Relaxed structures: amorphous SiO2/HfO2 with an oxide layer of 75% Pa and 25% Sc

Each slab has the added oxide between SiO2 below and HfO2 above. Learned potentials melted, quenched and relaxed it. DFT then relaxed only its middle, for up to 12 steps.

A slab (Hf24O114Pa6Sc2Si24), relaxed in r2SCAN:
170
Lattice="10.5 0 0 0 10.5 0 0 0 30" pbc="T T F"
O 0.493 5.216 5.369
O 2.573 7.153 5.557
O 10.473 7.84 5.812
O 10.097 2.412 5.973
Si 1.056 6.641 5.995
O 5.292 7.533 6.077
O 3.752 9.564 6.109
O 7.954 8.522 6.222
Si 0.107 3.94 6.361
O 7.368 5.939 6.437
Si 3.743 7.962 6.409
O 5.491 1.182 6.575
Si 6.806 7.455 6.692
O 10.063 10.273 6.699
O 2.925 1.389 6.848
Si 9.496 8.738 6.764
Si 4.159 0.345 7.001
O 8.011 1.134 7.109
Si 9.605 1.288 7.081
O 1.523 3.655 7.065
O 6.892 3.44 7.229
O 9.396 4.462 7.299
Si 6.64 1.864 7.506
Si 7.82 4.749 7.462
O 1.114 6.364 7.587
Si 2.595 2.684 7.739
O 3.295 7.754 7.973
O 3.906 3.559 8.058
O 6.683 7.696 8.304
O 9.544 8.254 8.325
O 5.128 5.672 8.526
O 4.412 10.347 8.537
O 10.08 1.79 8.575
Si 2.109 6.927 8.719
O 7.615 5.301 8.98
O 6.284 1.548 9.072
O 2.072 2.208 9.175
Si 4.027 4.717 9.179
Si 6.416 6.373 9.189
O 0.81 10.122 9.183
O 2.644 5.583 9.447
Si 0.794 1.204 9.53
Si 10.485 8.764 9.588
Si 5.104 0.703 9.742
O 1.21 7.701 9.809
O 4.341 1.921 10.466
O 4.2 4.258 10.688
O 10.213 4.812 10.827
O 6.49 6.53 10.779
O 9.586 8.967 10.908
O 5.46 10.142 10.898
O 0.74 1.212 11.165
O 6.605 3.56 11.287
Si 5.036 3.014 11.608
Pa 1.416 4.507 11.729
Pa 7.883 5.174 11.786
O 3.133 0.114 12.017
Si 4.76 0.181 12.282
Si 1.94 1.145 12.31
O 2.376 2.689 12.414
Si 9.034 8.59 12.42
O 8.908 6.975 12.452
O 5.307 1.66 12.65
O 7.632 9.286 12.828
O 1.918 6.192 12.9
O 4.551 3.913 12.977
O 0.069 3.722 13.159
O 6.976 5.006 13.517
O 10.084 9.27 13.487
O 5.128 9.657 13.46
O 1.456 0.614 13.812
Si 6.62 9.551 14.085
O 9.632 1.415 14.193
Si 10.485 0.041 14.391
Si 2.372 6.522 14.442
Si 10.232 2.914 14.528
O 3.912 6.049 14.645
Pa 5.192 4.385 14.81
O 6.976 0.386 14.926
O 8.97 3.779 15.078
O 2.319 8.011 15.058
O 6.611 8.315 15.135
O 1.392 5.604 15.378
O 4.069 2.53 15.611
O 0.933 2.85 15.618
Sc 2.513 1.364 15.721
O 0.167 10.209 15.962
O 6.393 5.572 16.096
O 3.556 10.274 16.214
O 6.332 2.995 16.599
O 8.725 6.494 16.671
Hf 7.12 0.974 16.793
Hf 3.09 8.539 16.806
Pa 8.306 4.239 16.945
O 3.714 4.58 17.004
Pa 7.02 7.46 17.012
O 8.65 1.998 17.321
Pa 1.685 4.774 17.27
O 8.06 9.648 17.272
O 2.615 1.894 17.707
Hf 4.472 2.787 17.706
O 4.892 7.986 17.835
O 2.016 6.928 17.884
Hf 9.995 9.854 17.887
O 10.247 4.586 18.143
O 1.714 9.458 18.13
O 5.715 1.143 18.314
O 7.281 5.186 18.421
O 0.211 0.997 18.796
O 10.099 8.053 18.948
O 5.034 4.177 19.238
O 7.11 7.872 19.298
Hf 2.194 0.654 19.417
O 2.146 4.5 19.425
Hf 1.614 7.859 19.687
O 3.839 9.839 19.728
Hf 5.143 8.124 19.948
O 3.585 2 20.025
O 8.866 10.08 20.014
O 8.695 3.231 20.053
Hf 7.07 4.533 20.241
Sc 10.401 4.564 20.227
O 3.439 6.941 20.176
Hf 5.232 0.947 20.28
Hf 9.551 1.442 20.372
Hf 8.765 7.944 20.424
Hf 3.775 4.962 20.462
O 8.619 5.93 20.583
O 1.238 9.709 20.717
O 0.694 2.607 20.806
O 5.8 6.136 20.819
O 0.797 6.377 20.789
O 6.127 9.7 20.845
O 6.27 2.643 20.85
O 4.758 0.993 22.411
O 10.009 0.99 22.407
O 4.758 4.497 22.413
O 10.01 4.492 22.403
O 4.758 7.993 22.413
O 10.007 7.991 22.404
O 2.038 0.99 22.61
O 7.288 0.989 22.597
O 2.039 4.488 22.607
O 7.289 4.489 22.598
O 2.039 7.991 22.608
O 7.285 7.987 22.605
Hf 0.926 2.739 22.892
Hf 6.173 2.739 22.888
Hf 0.926 6.239 22.889
Hf 6.171 6.237 22.896
Hf 0.925 9.739 22.892
Hf 6.173 9.739 22.891
Hf 3.512 0.989 23.998
Hf 8.759 0.987 23.989
Hf 3.511 4.489 23.999
Hf 8.761 4.487 23.988
Hf 3.511 7.99 24
Hf 8.762 7.986 23.99
O 2.366 2.74 24.424
O 4.808 2.743 24.365
O 7.615 2.737 24.412
O 10.057 2.742 24.363
O 2.365 6.24 24.419
O 4.808 6.24 24.375
O 7.616 6.235 24.418
O 10.057 6.237 24.36
O 2.367 9.74 24.423
O 4.81 9.742 24.369
O 7.617 9.74 24.413
O 10.058 9.736 24.363

A slab (Hf24O114Pa6Sc2Si24), relaxed in r2SCAN:
170
Lattice="10.5 0 0 0 10.5 0 0 0 29" pbc="T T F"
O 1.396 0.926 5.018
O 4.021 1.155 5.06
O 2.792 8.955 5.065
O 6.609 2.054 5.214
O 0.823 3.657 5.324
Si 2.76 0.124 5.479
O 9.337 1.757 5.466
O 4.261 6.503 5.515
O 4.731 3.863 5.589
Si 0.438 2.083 5.708
Si 5.057 2.26 5.746
O 1.676 6.366 5.913
Si 2.963 7.455 5.896
O 9.622 5.495 6.125
Si 7.914 2.068 6.219
Si 0.707 5.04 6.262
Si 5.08 5.308 6.314
O 6.716 5.609 6.326
O 8.079 3.522 6.923
Si 8.201 5.135 6.895
O 2.84 0.066 7.098
O 0.707 1.94 7.291
O 7.493 1.018 7.409
O 5.08 1.998 7.359
O 3.342 8.028 7.373
O 5.368 9.921 7.673
O 1.086 4.467 7.774
O 4.499 5.243 7.843
Si 3.788 9.513 7.866
Si 6.01 0.874 8.088
O 8.447 5.785 8.352
Si 0.792 3.009 8.493
Si 5.152 5.059 9.312
O 7.939 8.237 9.336
O 9.964 2.746 9.356
O 6.062 6.4 9.389
O 8.768 0.269 9.523
O 2.058 2.928 9.494
Si 7.661 6.641 9.489
O 3.558 9.533 9.513
O 6.197 3.821 9.601
O 6.035 1.197 9.66
Si 9.339 1.586 10.287
O 3.878 4.79 10.258
Si 8.626 9.338 10.29
Si 6.531 2.507 10.489
O 10.166 8.931 10.641
Si 2.622 3.861 10.694
O 8.063 2.344 10.939
O 8.188 6.178 10.94
Si 3.494 9.505 11.147
O 10.45 0.995 11.329
O 1.497 4.859 11.313
O 7.881 9.596 11.723
O 1.961 9.693 11.65
Si 0.381 9.941 11.692
O 4.229 0.322 11.779
O 3.083 2.766 11.797
O 4.086 8.137 11.813
O 5.708 2.514 11.899
O 5.772 6.134 12.004
Si 4.267 1.829 12.338
Si 7.375 5.995 12.33
Si 4.516 6.843 12.744
Si 1.639 5.615 12.761
O 7.659 4.514 12.921
O 3.26 5.805 12.926
O 1.016 7.088 13.049
O 10.336 9.641 13.199
O 7.746 7.182 13.391
O 0.905 4.622 13.839
O 4.399 2.017 13.93
Pa 8.02 9.65 13.872
O 7.662 1.343 14.13
O 5.96 9.552 14.102
Pa 6.674 3.152 14.316
O 4.987 7.079 14.293
O 5.446 4.644 14.44
O 3.291 8.955 14.495
Pa 1.26 8.46 14.74
Sc 6.915 6.65 15.235
Si 4.753 9.281 15.196
O 1.78 1.107 15.511
O 8.398 5.229 15.475
O 2.092 6.407 15.545
O 9.603 10.069 15.603
Pa 10.442 5.056 15.673
O 7.786 8.384 15.707
Hf 3.585 1.856 15.827
O 10.183 7.256 15.799
O 4.547 0.176 15.973
Pa 3.942 5.712 16.102
O 5.533 2.88 16.291
O 9.692 3.107 16.299
O 2.552 3.762 16.334
Sc 0.088 1.199 16.369
O 5.261 8.294 16.407
O 1.578 8.92 16.692
O 5.796 5.774 16.773
Pa 9.163 8.715 17.365
O 3.676 1.916 17.953
O 0.417 4.841 18.029
O 3.54 7.044 17.976
O 10.435 10.366 18.033
O 7.613 2.052 18.088
O 7.297 9.887 18.084
O 0.5 2.245 18.213
Hf 5.817 3.248 18.231
O 4.016 4.499 18.282
O 7.452 4.513 18.299
Hf 2.223 3.331 18.435
Hf 9.151 3.344 18.445
O 7.804 7.361 18.413
Hf 5.697 8.652 18.372
O 3.918 9.633 18.472
Hf 2.175 8.506 18.576
O 0.178 7.642 18.693
Hf 3.899 0.745 19.706
Hf 7.477 0.687 19.685
O 5.623 1.882 19.706
Hf 7.275 5.903 19.716
Hf 0.54 5.988 19.747
Hf 3.92 5.951 19.715
O 5.579 7.15 19.73
Hf 0.348 0.828 19.781
O 2.223 1.932 19.995
O 9.194 2.086 20.026
O 2.123 4.623 20.094
O 9.202 4.963 20.105
O 2.236 7.127 20.112
O 1.985 9.898 20.114
O 5.672 4.65 20.179
O 5.754 9.907 20.182
O 9.126 9.992 20.235
O 0.402 0.583 21.843
O 3.912 0.583 21.845
O 7.402 0.583 21.846
O 0.407 5.834 21.843
O 3.91 5.832 21.844
O 7.404 5.833 21.844
O 0.407 3.303 22.032
O 3.909 3.302 22.034
O 7.411 3.303 22.036
O 0.403 8.554 22.047
O 3.906 8.553 22.044
O 7.401 8.552 22.045
Hf 2.158 4.417 22.321
Hf 5.659 4.42 22.321
Hf 9.158 4.418 22.323
Hf 2.154 9.665 22.328
Hf 5.654 9.67 22.333
Hf 9.151 9.666 22.33
Hf 0.405 1.83 23.427
Hf 3.907 1.831 23.428
Hf 7.407 1.832 23.43
Hf 0.403 7.077 23.433
Hf 3.905 7.078 23.433
Hf 7.401 7.077 23.434
O 2.155 0.531 23.8
O 5.655 0.535 23.809
O 9.152 0.532 23.802
O 2.155 2.973 23.846
O 5.657 2.977 23.848
O 2.154 5.778 23.799
O 5.656 5.78 23.803
O 9.155 5.78 23.801
O 9.159 2.975 23.852
O 2.154 8.221 23.855
O 5.652 8.224 23.862
O 9.15 8.221 23.857

A slab (Hf24O114Pa6Sc2Si24), relaxed in r2SCAN:
170
Lattice="10.5 0 0 0 10.5 0 0 0 29" pbc="T T F"
O 1.267 0.123 5.051
O 6.557 0.323 5.246
O 2.345 2.781 5.223
O 0.49 7.967 5.156
O 9.202 10.196 5.292
O 3.813 0.568 5.363
O 9.549 5.747 5.544
Si 0.176 9.542 5.623
Si 2.338 1.19 5.681
O 1.743 5.409 5.709
O 5.148 8.707 5.652
O 7.135 4.186 5.869
O 4.388 4.452 5.936
Si 0.481 6.482 5.942
Si 5.132 10.328 5.909
O 7.004 6.656 5.965
Si 2.765 4.144 6.078
Si 8.097 5.47 6.245
Si 7.849 10.387 6.177
Si 6.256 7.944 6.584
Si 5.749 4.013 6.76
O 7.51 8.94 6.847
O 0.181 9.492 7.238
O 1.971 1.234 7.264
O 5.652 2.505 7.314
O 7.8 0.941 7.438
O 5.297 0.058 7.534
O 0.517 6.892 7.516
O 2.685 3.723 7.649
O 8.501 5.274 7.82
O 5.387 7.601 7.914
Si 6.307 1.23 8.086
O 5.978 4.854 8.15
Si 0.326 8.301 8.306
Si 2.272 2.344 8.394
Si 7.407 4.792 8.932
O 7.793 3.248 9.213
O 1.658 8.326 9.227
O 3.335 1.442 9.32
O 9.525 8.238 9.311
Si 5.468 8.265 9.386
O 1.361 3.02 9.58
O 6.357 1.225 9.698
O 6.982 8.653 9.748
O 4.472 9.491 9.751
O 4.933 6.976 10.141
Si 3.647 0.233 10.369
O 3.192 4.911 10.432
O 7.257 5.482 10.405
Si 7.135 2.44 10.46
Si 8.432 8.619 10.485
Si 1.946 3.932 10.821
Si 1.812 8.459 10.825
O 2.265 10.014 10.997
Si 3.997 6.155 11.091
O 8.8 10.062 11.1
O 6.038 3.356 11.225
O 8.322 2.164 11.488
O 2.872 7.312 11.518
O 0.809 4.819 11.56
Si 6.472 4.847 11.725
O 0.531 8.107 11.701
O 4.17 0.768 11.79
O 8.184 7.702 11.83
O 2.328 2.906 12.05
O 5.087 5.585 12.162
O 0.391 1.26 12.641
Pa 8.906 0.693 12.874
O 7.505 4.72 12.969
Sc 0.459 3.488 13.062
Pa 2.646 1.055 13.299
Pa 1.28 6.939 13.427
Si 8.241 7.789 13.459
O 6.878 0.811 13.589
O 9.557 6.977 13.946
O 1.898 8.953 13.935
O 8.582 9.309 14.014
O 4.384 1.881 14.069
O 9.175 2.941 14.157
O 0.453 5.076 14.231
O 6.875 7.335 14.194
O 2.988 6.01 14.31
Si 7.838 3.92 14.353
Si 5.896 1.59 14.626
O 1.527 2.492 14.581
O 6.635 3.008 14.838
O 0.046 0.132 15.311
O 2.859 0.225 15.536
O 8.168 5.018 15.521
O 5.339 5.058 15.624
O 1.014 7.311 15.739
Hf 9.992 5.981 15.94
Hf 1.393 9.321 15.924
O 5.65 0.832 16.034
Hf 6.518 6.561 16.006
Sc 8.812 9.722 16.112
Pa 3.387 5.157 16.209
Pa 0.127 2.384 16.257
O 8.567 7.629 16.322
O 8.7 1.188 16.537
O 0.691 4.338 16.557
O 3.582 3.203 16.677
O 4.652 7.199 16.787
Pa 3.846 1.074 17.265
O 10.263 9.206 17.553
O 1.557 1.69 17.712
O 2.286 9.435 17.825
O 10.054 6.135 18.046
O 2.469 6.275 18.038
O 7.156 6.438 17.96
O 6.882 2.543 18.137
O 7.73 9.654 18.134
O 9.79 2.77 18.34
O 4.819 9.755 18.29
Hf 8.81 7.753 18.424
Hf 3.635 7.983 18.387
Hf 8.337 1.285 18.503
O 4.263 1.81 19.092
O 4.877 4.643 19.128
Hf 1.03 6.173 19.476
Hf 0.831 9.597 19.503
Hf 0.865 2.317 19.59
Hf 6.182 5.982 19.648
Hf 6.265 9.453 19.615
O 9.988 0.637 19.678
Hf 5.81 2.934 19.661
O 5.005 7.697 19.773
O 10.231 7.887 19.855
O 1.546 4.255 19.959
O 2.223 7.88 20.03
O 2.016 0.712 20.139
O 7.044 0.817 20.112
O 7.508 7.84 20.09
O 7.294 4.372 20.189
O 0.88 2.56 21.749
O 6.124 6.06 21.74
O 6.127 9.556 21.748
O 6.126 2.566 21.755
O 0.872 6.064 21.753
O 0.873 9.555 21.755
O 3.404 2.559 21.948
O 8.653 2.563 21.943
O 3.398 6.06 21.941
O 3.401 9.558 21.943
O 8.651 6.063 21.952
O 8.652 9.564 21.956
Hf 2.289 0.809 22.234
Hf 7.54 0.813 22.238
Hf 2.288 4.309 22.232
Hf 7.537 4.313 22.233
Hf 2.283 7.81 22.237
Hf 7.539 7.812 22.233
Hf 4.872 2.56 23.337
Hf 10.124 2.562 23.332
Hf 4.874 6.059 23.325
Hf 10.122 6.061 23.34
Hf 4.872 9.557 23.33
Hf 10.124 9.561 23.342
O 0.917 0.811 23.705
O 6.166 0.809 23.706
O 0.917 4.313 23.705
O 6.167 4.316 23.705
O 0.916 7.812 23.715
O 6.165 7.806 23.701
O 3.726 0.808 23.761
O 8.977 0.818 23.766
O 3.726 4.311 23.758
O 8.975 4.31 23.762
O 3.725 7.809 23.757
O 8.974 7.813 23.767

A slab (Hf24O114Pa6Sc2Si24), relaxed in r2SCAN:
170
Lattice="10.5 0 0 0 10.5 0 0 0 30" pbc="T T F"
O 7.506 3.908 5.352
O 5.923 6.235 5.542
O 10.264 2.8 5.63
Si 8.931 3.667 6.138
Si 6.281 4.722 6.113
O 4.933 3.802 6.185
O 3.517 6.931 6.171
O 5.306 8.948 6.184
O 1.143 0.468 6.26
O 2.437 2.69 6.266
O 9.44 5.187 6.448
Si 5.055 7.336 6.408
O 4.754 1.205 6.478
Si 0.943 2.064 6.545
O 1.452 8.335 6.666
Si 3.985 2.627 6.815
O 1.377 5.684 6.991
Si 4.836 10.209 7.142
Si 2.263 7.018 7.174
Si 1.723 9.815 7.245
O 8.547 2.899 7.521
O 6.855 5.044 7.603
O 3.308 9.922 7.57
Si 10.419 5.594 7.669
O 5.298 7.05 7.995
O 0.447 2.175 8.115
O 3.798 2.827 8.419
O 10.167 6.987 8.446
O 5.816 10.239 8.448
Si 6.586 6.3 8.587
Si 9.658 3 8.7
O 7.691 7.498 8.652
O 1.031 9.946 8.666
O 2.628 7.058 8.755
O 10.247 4.505 8.852
Si 9.073 7.552 9.494
Si 3.897 2.423 9.946
O 9.486 9.042 9.933
Si 5.926 0.306 9.999
O 5.369 1.81 10.031
O 9.207 2.456 10.117
O 6.267 5.719 10.053
Si 0.556 9.406 10.108
O 2.665 1.426 10.234
Si 2.512 7.097 10.345
O 3.949 7.672 10.684
O 1.278 8.063 10.68
O 9.03 6.636 10.811
O 7.299 0.381 10.871
O 4.935 9.979 10.969
O 3.804 3.569 11.079
O 2.359 5.737 11.251
O 0.809 10.462 11.293
Si 1.774 1.222 11.571
Si 9.688 2.764 11.644
Si 6.175 6.148 11.612
Si 4.807 8.562 11.685
O 6.227 7.768 11.809
O 0.755 2.435 11.868
O 9.652 4.334 11.938
Si 3.459 4.825 12.03
Si 8.931 5.748 12.144
O 4.815 5.641 12.292
Si 7.361 0.959 12.426
O 7.364 5.42 12.391
O 8.687 1.904 12.559
O 2.833 1.147 12.795
O 6.019 1.854 12.785
O 4.015 8.677 13.074
O 3.193 4.212 13.532
O 9.461 6.435 13.495
O 7.45 10.313 13.556
Pa 4.287 2.134 13.977
O 0.732 4.822 14.553
O 4.791 0.28 14.81
O 1.73 10.237 14.9
Pa 3.286 8.979 15.013
O 7.194 6.373 15.147
O 2.72 6.863 15.328
Sc 6.672 9.958 15.279
O 5.563 3.126 15.419
Pa 9.382 5.504 15.42
O 8.577 3.53 15.477
O 2.662 2.555 15.708
Pa 2.368 4.823 15.714
O 5.287 8.365 15.691
O 9.997 7.381 16.356
Sc 1.752 0.858 16.54
O 7.825 8.806 16.582
O 7.192 0.799 16.739
Pa 6.019 6.69 16.669
Pa 7.093 2.839 16.798
O 0.424 4.864 17.027
O 4.166 5.26 17.025
Si 9.395 8.706 17.033
O 3.314 10.163 17.002
O 10.471 9.953 17.133
O 7.358 5.091 17.256
O 8.41 3.124 18.59
O 5.544 8.819 18.643
O 1.807 1.048 18.714
O 9.114 8.561 18.68
O 5.661 3.597 18.805
O 2.234 3.705 18.788
O 5.569 0.869 18.914
O 2.183 6.22 18.916
O 5.724 6.191 18.945
Hf 0.559 4.963 19.033
O 2.055 8.983 19.001
Hf 3.844 10.055 19.019
O 9.018 0.632 19.078
Hf 3.89 4.867 19.139
O 9.135 5.832 19.102
Hf 7.23 10.128 19.078
Hf 0.334 10.092 19.264
Hf 7.354 4.815 19.379
Hf 2.058 2.292 20.332
O 0.182 3.37 20.265
Hf 5.544 2.246 20.428
Hf 8.995 2.168 20.392
Hf 9.123 7.396 20.434
Hf 2.107 7.558 20.439
Hf 5.598 7.585 20.438
O 7.368 8.678 20.504
O 3.86 3.413 20.635
O 3.904 8.683 20.609
O 3.703 0.882 20.713
O 0.246 8.643 20.692
O 7.234 0.833 20.834
O 7.315 3.397 20.835
O 0.421 6.141 20.848
O 3.9 6.138 20.825
O 0.365 0.914 20.881
O 7.327 6.181 20.924
O 2.073 2.029 22.541
O 5.574 2.033 22.541
O 9.074 2.028 22.542
O 2.072 7.277 22.524
O 5.57 7.281 22.524
O 9.076 7.277 22.528
O 2.073 4.747 22.725
O 9.077 4.747 22.723
O 5.575 4.752 22.727
O 2.072 10.002 22.732
O 5.575 10.006 22.735
O 9.073 10.002 22.732
Hf 0.323 0.616 23.023
Hf 3.823 0.616 23.023
Hf 7.325 0.617 23.025
Hf 0.326 5.864 23.006
Hf 3.823 5.863 23.006
Hf 7.327 5.864 23.004
Hf 2.074 3.279 24.123
Hf 5.575 3.281 24.122
Hf 9.076 3.282 24.122
Hf 2.072 8.523 24.114
Hf 5.573 8.524 24.114
Hf 9.073 8.525 24.115
O 0.327 1.982 24.499
O 3.825 1.982 24.498
O 7.325 1.984 24.5
O 0.324 4.426 24.541
O 3.823 4.425 24.539
O 7.327 4.426 24.537
O 0.327 7.228 24.483
O 3.822 7.227 24.482
O 7.322 7.229 24.477
O 0.321 9.669 24.545
O 3.822 9.668 24.543
O 7.324 9.67 24.547

A slab (Hf24O114Pa6Sc2Si24), relaxed in r2SCAN:
170
Lattice="10.5 0 0 0 10.5 0 0 0 30" pbc="T T F"
O 0.204 5.249 5.446
O 2.096 7.242 5.58
O 9.776 2.42 5.701
O 7.091 1.838 5.847
O 10 7.893 5.802
O 7.37 8.236 5.785
O 4.869 7.239 5.915
O 8.949 10.359 5.91
Si 0.604 6.722 6.067
Si 8.625 1.405 6.333
Si 10.411 3.842 6.283
Si 3.409 7.758 6.424
Si 8.78 8.806 6.383
O 3.461 9.398 6.449
O 4.255 3.054 6.451
Si 6.324 7.329 6.637
Si 5.748 2.313 6.734
O 7.015 5.874 6.826
O 1.421 3.504 6.866
O 9.135 4.276 7.196
O 5.224 0.851 7.255
O 2.651 1.291 7.442
Si 2.862 2.906 7.373
Si 3.783 0.12 7.48
O 6.499 3.457 7.606
Si 7.624 4.631 7.65
O 0.657 6.54 7.684
O 3.221 7.095 7.902
O 8.755 1.414 7.976
O 8.639 8.682 8.032
O 6.136 8.044 8.101
Si 1.826 6.92 8.726
O 3.176 3.6 8.831
O 3.758 9.966 8.941
Si 7.291 8.768 8.991
O 7.843 4.937 9.214
O 7.026 10.352 9.239
Si 8.094 1.055 9.416
O 1.764 8.308 9.576
O 2.124 5.791 9.807
O 7.348 2.386 9.926
Si 3.026 9.212 10.139
Si 2.767 4.369 10.19
Si 7.873 3.835 10.409
O 6.966 8.085 10.466
O 9.149 0.594 10.559
O 9.397 3.658 10.923
O 4.218 8.399 10.905
O 1.52 3.738 11.015
O 2.34 10.391 11.014
O 4.116 4.437 11.073
O 6.859 4.33 11.536
Si 5.676 7.966 11.533
Si 0.151 4.303 11.692
O 10.338 5.918 11.795
Si 5.385 4.808 12.022
O 5.48 6.424 12.045
Si 9.186 0.683 12.194
O 0.943 8.767 12.439
Si 1.541 10.287 12.411
O 0.284 0.824 12.575
O 8.173 1.839 12.738
O 6.017 8.84 12.849
O 8.765 9.708 12.852
O 0.285 3.834 13.251
Pa 10.208 7.389 13.329
O 5.28 3.957 13.407
O 2.646 10.487 13.564
O 1.637 6.179 13.896
O 5.901 0.758 14.069
Pa 6.756 2.596 14.346
O 7.934 7.25 14.287
Si 0.917 4.787 14.396
Pa 7.304 9.52 14.471
O 7.63 4.627 14.663
O 2.227 4.04 15.023
O 10.33 8.47 14.975
O 8.341 1.019 15.102
O 5.527 6.297 15.131
O 10.183 5.433 15.226
Si 7.125 6.13 15.165
O 3.235 8.302 15.244
O 4.221 2.158 15.343
Pa 3.865 10.39 15.278
O 1.796 1.391 15.698
Pa 3.439 6.347 15.695
Si 2.761 2.687 15.812
O 5.811 9.361 15.814
O 10.214 2.865 16.44
Sc 8.883 4.352 16.44
Pa 10.079 0.883 16.452
O 7.322 2.976 16.692
O 7.713 6.157 16.7
O 8.528 9.584 16.779
O 1.631 6.522 16.88
Sc 0.129 7.897 16.899
O 0.783 9.736 17.197
O 2.924 3.285 17.282
O 3.46 10.318 17.289
O 3.968 6.146 17.629
O 8.794 1.193 18.398
O 9.357 7.562 18.421
O 8.773 4.492 18.505
Hf 7.641 9.863 18.515
O 0.811 1.236 18.635
O 6.267 0.944 18.654
Hf 7.343 2.819 18.738
O 0.86 4.616 18.75
O 6.567 8.09 18.73
O 6.285 4.648 18.765
Hf 7.656 6.299 18.828
Hf 2.179 10.075 18.809
Hf 2.296 6.128 18.904
Hf 2.033 2.904 18.977
O 1.482 8.056 18.966
O 3.199 1.393 19.632
O 3.211 4.282 19.775
O 3.888 9.528 19.862
O 8.988 9.717 20.03
Hf 5 0.875 20.238
Hf 9.987 1.089 20.221
O 3.855 6.617 20.195
Hf 10.304 7.996 20.215
Hf 10.006 4.54 20.256
Hf 5.014 4.783 20.283
Hf 5.188 8.095 20.268
O 8.763 2.786 20.368
O 8.94 6.283 20.458
O 5.902 2.793 20.556
O 0.833 2.808 20.737
O 0.99 6.266 20.719
O 6.352 6.347 20.714
O 0.943 9.929 20.669
O 6.288 9.835 20.773
O 5.049 1.072 22.372
O 10.3 1.073 22.371
O 5.049 4.572 22.374
O 10.299 4.571 22.368
O 5.049 8.071 22.37
O 10.298 8.078 22.37
O 2.328 1.076 22.565
O 7.578 1.07 22.571
O 2.328 4.575 22.567
O 7.576 4.569 22.567
O 2.327 8.077 22.562
O 7.577 8.073 22.569
Hf 1.213 2.825 22.854
Hf 6.462 2.819 22.857
Hf 1.213 6.327 22.851
Hf 6.463 6.321 22.856
Hf 1.21 9.826 22.852
Hf 6.462 9.822 22.857
Hf 3.796 1.073 23.957
Hf 9.05 1.071 23.959
Hf 3.799 4.574 23.958
Hf 9.05 4.57 23.954
Hf 3.797 8.075 23.954
Hf 9.049 8.074 23.957
O 5.093 2.822 24.331
O 10.345 2.825 24.327
O 5.095 6.326 24.33
O 10.345 6.326 24.324
O 5.088 9.822 24.324
O 10.341 9.826 24.326
O 2.651 2.826 24.383
O 7.903 2.822 24.384
O 2.653 6.327 24.378
O 7.905 6.321 24.379
O 2.646 9.826 24.381
O 7.898 9.822 24.389
